Relaxed structures from a DFT study of SiHF adsorbed on Ir(211)

They can include metastable forms and reference structures, such as a clean host or a free molecule. Learned potentials proposed many of the starting structures, and made any amorphous part.

A slab (FHIr72Si), relaxed in rev-vdW-DF2 with the first 36 atoms held:
75
Lattice="10.5678 0 0 -2.1136 10.3543 0 0 0 25" pbc="T T F"
Ir 9.511 0.863 6
Ir 7.397 2.589 6
Ir 5.284 4.314 6
Ir 3.17 6.04 6
Ir 1.057 7.766 6
Ir -1.057 9.492 6
Ir 3.523 0 6.788
Ir 1.409 1.726 6.788
Ir -0.705 3.451 6.788
Ir 7.75 5.177 6.788
Ir 5.636 6.903 6.788
Ir 3.523 8.629 6.788
Ir 5.988 0.863 7.575
Ir 3.875 2.589 7.575
Ir 1.761 4.314 7.575
Ir -0.352 6.04 7.575
Ir 8.102 7.766 7.575
Ir 5.988 9.492 7.575
Ir 0 0 8.363
Ir 8.454 1.726 8.363
Ir 6.341 3.451 8.363
Ir 4.227 5.177 8.363
Ir 2.114 6.903 8.363
Ir 0 8.629 8.363
Ir 2.466 0.863 9.151
Ir 0.352 2.589 9.151
Ir 8.806 4.314 9.151
Ir 6.693 6.04 9.151
Ir 4.579 7.766 9.151
Ir 2.466 9.492 9.151
Ir 7.045 0 9.938
Ir 4.932 1.726 9.938
Ir 2.818 3.451 9.938
Ir 0.705 5.177 9.938
Ir -1.409 6.903 9.938
Ir 7.045 8.629 9.938
Ir 9.502 0.844 10.71
Ir 7.382 2.57 10.717
Ir 5.265 4.297 10.712
Ir 3.154 6.026 10.713
Ir 1.037 7.746 10.72
Ir -1.072 9.469 10.719
Ir 1.393 1.7 11.454
Ir 9.842 3.425 11.454
Ir 7.718 5.137 11.469
Ir 5.615 6.877 11.453
Ir 3.501 8.605 11.455
Ir 1.385 10.325 11.463
Ir 5.994 0.868 12.254
Ir 3.886 2.595 12.26
Ir 1.773 4.319 12.253
Ir -0.355 6.041 12.26
Ir 8.105 7.766 12.258
Ir 5.991 9.505 12.253
Ir 8.469 1.723 13.127
Ir 4.225 5.19 13.131
Ir 2.114 6.892 13.14
Ir 0.002 8.632 13.146
Ir 8.442 10.352 13.137
Ir 6.357 3.476 13.232
Ir 2.431 0.845 13.784
Ir 0.351 2.572 13.778
Ir 8.826 4.312 13.797
Ir 6.685 6.063 13.786
Ir 4.563 7.756 13.778
Ir 2.454 9.46 13.783
Ir 4.854 1.621 14.51
Ir 2.756 3.383 14.502
Ir 0.663 5.105 14.5
Ir 9.11 6.847 14.508
Ir 6.983 8.572 14.499
Ir 4.878 10.277 14.502
Si 6.364 3.09 15.584
H 7.583 2.655 16.329
F 5.744 4.231 16.549

A slab (FHIr72Si), relaxed in rev-vdW-DF2 with the first 36 atoms held:
75
Lattice="10.5678 0 0 -2.1136 10.3543 0 0 0 25" pbc="T T F"
Ir 9.511 0.863 6
Ir 7.397 2.589 6
Ir 5.284 4.314 6
Ir 3.17 6.04 6
Ir 1.057 7.766 6
Ir -1.057 9.492 6
Ir 3.523 0 6.788
Ir 1.409 1.726 6.788
Ir -0.705 3.451 6.788
Ir 7.75 5.177 6.788
Ir 5.636 6.903 6.788
Ir 3.523 8.629 6.788
Ir 5.988 0.863 7.575
Ir 3.875 2.589 7.575
Ir 1.761 4.314 7.575
Ir -0.352 6.04 7.575
Ir 8.102 7.766 7.575
Ir 5.988 9.492 7.575
Ir 0 0 8.363
Ir 8.454 1.726 8.363
Ir 6.341 3.451 8.363
Ir 4.227 5.177 8.363
Ir 2.114 6.903 8.363
Ir 0 8.629 8.363
Ir 2.466 0.863 9.151
Ir 0.352 2.589 9.151
Ir 8.806 4.314 9.151
Ir 6.693 6.04 9.151
Ir 4.579 7.766 9.151
Ir 2.466 9.492 9.151
Ir 7.045 0 9.938
Ir 4.932 1.726 9.938
Ir 2.818 3.451 9.938
Ir 0.705 5.177 9.938
Ir -1.409 6.903 9.938
Ir 7.045 8.629 9.938
Ir 9.497 0.844 10.717
Ir 7.386 2.566 10.707
Ir 5.268 4.295 10.719
Ir 3.151 6.024 10.707
Ir 1.041 7.748 10.717
Ir -1.075 9.47 10.714
Ir 1.386 1.699 11.463
Ir 9.846 3.429 11.451
Ir 7.723 5.146 11.463
Ir 5.611 6.871 11.463
Ir 3.505 8.607 11.451
Ir 1.387 10.327 11.463
Ir 5.994 0.873 12.256
Ir 3.873 2.586 12.25
Ir 1.771 4.321 12.256
Ir -0.351 6.051 12.259
Ir 8.105 7.77 12.258
Ir 5.999 9.495 12.259
Ir 0.005 0.007 13.133
Ir 8.45 1.722 13.137
Ir 2.111 6.898 13.137
Ir 0.006 8.635 13.133
Ir 6.38 3.458 13.189
Ir 4.225 5.217 13.188
Ir 2.452 0.846 13.784
Ir 0.315 2.567 13.775
Ir 8.826 4.3 13.782
Ir 6.71 6.06 13.796
Ir 4.562 7.781 13.782
Ir 2.452 9.451 13.775
Ir 4.878 1.625 14.52
Ir 2.731 3.379 14.52
Ir 0.652 5.106 14.499
Ir 9.125 6.84 14.528
Ir 6.99 8.583 14.528
Ir 4.873 10.289 14.499
Si 4.993 3.958 15.127
H 8.355 8.076 15.592
F 5.483 4.558 16.532

A slab (FHIr72Si), relaxed in rev-vdW-DF2 with the first 36 atoms held:
75
Lattice="10.5678 0 0 -2.1136 10.3543 0 0 0 25" pbc="T T F"
Ir 9.511 0.863 6
Ir 7.397 2.589 6
Ir 5.284 4.314 6
Ir 3.17 6.04 6
Ir 1.057 7.766 6
Ir -1.057 9.492 6
Ir 3.523 0 6.788
Ir 1.409 1.726 6.788
Ir -0.705 3.451 6.788
Ir 7.75 5.177 6.788
Ir 5.636 6.903 6.788
Ir 3.523 8.629 6.788
Ir 5.988 0.863 7.575
Ir 3.875 2.589 7.575
Ir 1.761 4.314 7.575
Ir -0.352 6.04 7.575
Ir 8.102 7.766 7.575
Ir 5.988 9.492 7.575
Ir 0 0 8.363
Ir 8.454 1.726 8.363
Ir 6.341 3.451 8.363
Ir 4.227 5.177 8.363
Ir 2.114 6.903 8.363
Ir 0 8.629 8.363
Ir 2.466 0.863 9.151
Ir 0.352 2.589 9.151
Ir 8.806 4.314 9.151
Ir 6.693 6.04 9.151
Ir 4.579 7.766 9.151
Ir 2.466 9.492 9.151
Ir 7.045 0 9.938
Ir 4.932 1.726 9.938
Ir 2.818 3.451 9.938
Ir 0.705 5.177 9.938
Ir -1.409 6.903 9.938
Ir 7.045 8.629 9.938
Ir 9.495 0.844 10.718
Ir 7.385 2.569 10.716
Ir 5.268 4.295 10.721
Ir 3.154 6.024 10.716
Ir 1.041 7.746 10.718
Ir -1.073 9.472 10.722
Ir 1.387 1.701 11.459
Ir 9.845 3.425 11.456
Ir 7.728 5.148 11.457
Ir 5.611 6.876 11.457
Ir 3.5 8.605 11.456
Ir 1.389 10.328 11.458
Ir 5.997 0.872 12.252
Ir 3.882 2.597 12.257
Ir 1.768 4.325 12.252
Ir -0.348 6.043 12.259
Ir 8.105 7.769 12.257
Ir 5.991 9.496 12.259
Ir 10.566 0 13.146
Ir 8.45 1.722 13.144
Ir 6.343 3.448 13.138
Ir 4.223 5.179 13.138
Ir 2.11 6.898 13.144
Ir 0 8.627 13.146
Ir 2.451 0.845 13.774
Ir 0.331 2.571 13.781
Ir 8.799 4.298 13.778
Ir 6.684 6.029 13.775
Ir 4.565 7.755 13.778
Ir 2.453 9.467 13.781
Ir 4.871 1.652 14.534
Ir 2.757 3.378 14.534
Ir 0.644 5.105 14.501
Ir 9.098 6.826 14.502
Ir 6.982 8.554 14.502
Ir 4.873 10.281 14.501
Si 4.402 3.235 16.234
F 5.406 4.461 16.549
H 4.015 2.763 17.601

A slab (FHIr72Si), relaxed in rev-vdW-DF2 with the first 36 atoms held:
75
Lattice="10.5678 0 0 -2.1136 10.3543 0 0 0 25" pbc="T T F"
Ir 9.511 0.863 6
Ir 7.397 2.589 6
Ir 5.284 4.314 6
Ir 3.17 6.04 6
Ir 1.057 7.766 6
Ir -1.057 9.492 6
Ir 3.523 0 6.788
Ir 1.409 1.726 6.788
Ir -0.705 3.451 6.788
Ir 7.75 5.177 6.788
Ir 5.636 6.903 6.788
Ir 3.523 8.629 6.788
Ir 5.988 0.863 7.575
Ir 3.875 2.589 7.575
Ir 1.761 4.314 7.575
Ir -0.352 6.04 7.575
Ir 8.102 7.766 7.575
Ir 5.988 9.492 7.575
Ir 0 0 8.363
Ir 8.454 1.726 8.363
Ir 6.341 3.451 8.363
Ir 4.227 5.177 8.363
Ir 2.114 6.903 8.363
Ir 0 8.629 8.363
Ir 2.466 0.863 9.151
Ir 0.352 2.589 9.151
Ir 8.806 4.314 9.151
Ir 6.693 6.04 9.151
Ir 4.579 7.766 9.151
Ir 2.466 9.492 9.151
Ir 7.045 0 9.938
Ir 4.932 1.726 9.938
Ir 2.818 3.451 9.938
Ir 0.705 5.177 9.938
Ir -1.409 6.903 9.938
Ir 7.045 8.629 9.938
Ir 9.495 0.846 10.717
Ir 7.393 2.582 10.707
Ir 5.272 4.294 10.714
Ir 3.158 6.021 10.715
Ir 1.044 7.751 10.716
Ir -1.073 9.475 10.711
Ir 1.389 1.698 11.458
Ir 9.842 3.424 11.456
Ir 7.731 5.151 11.454
Ir 5.61 6.878 11.454
Ir 3.492 8.605 11.472
Ir 1.394 10.32 11.466
Ir 6.002 0.873 12.243
Ir 3.883 2.59 12.251
Ir 1.762 4.324 12.259
Ir -0.35 6.042 12.258
Ir 8.11 7.77 12.252
Ir 5.984 9.5 12.252
Ir 10.566 0.003 13.146
Ir 6.333 3.443 13.15
Ir 4.242 5.173 13.14
Ir -0.031 8.643 13.102
Ir 8.446 1.723 13.155
Ir 2.105 6.872 13.178
Ir 2.454 0.859 13.782
Ir 0.343 2.57 13.78
Ir 8.793 4.293 13.78
Ir 6.688 6.022 13.774
Ir 4.603 7.748 13.786
Ir 2.451 9.483 13.892
Ir 4.866 1.663 14.499
Ir 2.763 3.383 14.499
Ir 0.637 5.092 14.511
Ir 9.082 6.829 14.508
Ir 6.998 8.56 14.496
Ir 4.893 10.288 14.504
Si 1.923 7.698 15.408
F 0.608 7.979 16.332
H 2.916 7.239 16.425

A slab (FHIr72Si), relaxed in rev-vdW-DF2 with the first 36 atoms held:
75
Lattice="10.5678 0 0 -2.1136 10.3543 0 0 0 25" pbc="T T F"
Ir 9.511 0.863 6
Ir 7.397 2.589 6
Ir 5.284 4.314 6
Ir 3.17 6.04 6
Ir 1.057 7.766 6
Ir -1.057 9.492 6
Ir 3.523 0 6.788
Ir 1.409 1.726 6.788
Ir -0.705 3.451 6.788
Ir 7.75 5.177 6.788
Ir 5.636 6.903 6.788
Ir 3.523 8.629 6.788
Ir 5.988 0.863 7.575
Ir 3.875 2.589 7.575
Ir 1.761 4.314 7.575
Ir -0.352 6.04 7.575
Ir 8.102 7.766 7.575
Ir 5.988 9.492 7.575
Ir 0 0 8.363
Ir 8.454 1.726 8.363
Ir 6.341 3.451 8.363
Ir 4.227 5.177 8.363
Ir 2.114 6.903 8.363
Ir 0 8.629 8.363
Ir 2.466 0.863 9.151
Ir 0.352 2.589 9.151
Ir 8.806 4.314 9.151
Ir 6.693 6.04 9.151
Ir 4.579 7.766 9.151
Ir 2.466 9.492 9.151
Ir 7.045 0 9.938
Ir 4.932 1.726 9.938
Ir 2.818 3.451 9.938
Ir 0.705 5.177 9.938
Ir -1.409 6.903 9.938
Ir 7.045 8.629 9.938
Ir 9.5 0.843 10.714
Ir 7.383 2.57 10.721
Ir 5.267 4.299 10.714
Ir 3.155 6.021 10.718
Ir 1.041 7.746 10.722
Ir -1.072 9.472 10.718
Ir 1.391 1.699 11.455
Ir 9.842 3.422 11.459
Ir 7.725 5.15 11.459
Ir 5.614 6.88 11.455
Ir 3.503 8.603 11.459
Ir 1.388 10.33 11.459
Ir 5.997 0.873 12.254
Ir 3.884 2.598 12.257
Ir 1.766 4.318 12.258
Ir -0.348 6.044 12.257
Ir 8.105 7.771 12.258
Ir 5.996 9.502 12.257
Ir 8.459 1.725 13.136
Ir 6.339 3.456 13.136
Ir 4.225 5.171 13.144
Ir 2.115 6.902 13.147
Ir -0.001 8.629 13.147
Ir 8.449 10.35 13.144
Ir 2.438 0.845 13.78
Ir 0.347 2.573 13.778
Ir 8.798 4.303 13.776
Ir 6.679 6.031 13.778
Ir 4.568 7.735 13.78
Ir 2.455 9.478 13.776
Ir 4.875 1.658 14.525
Ir 2.758 3.379 14.502
Ir 0.646 5.102 14.502
Ir 9.097 6.83 14.502
Ir 6.987 8.555 14.502
Ir 4.877 10.284 14.525
Si 6.65 1.672 16.109
H 7.586 2.818 16.322
F 6.269 1.202 17.606
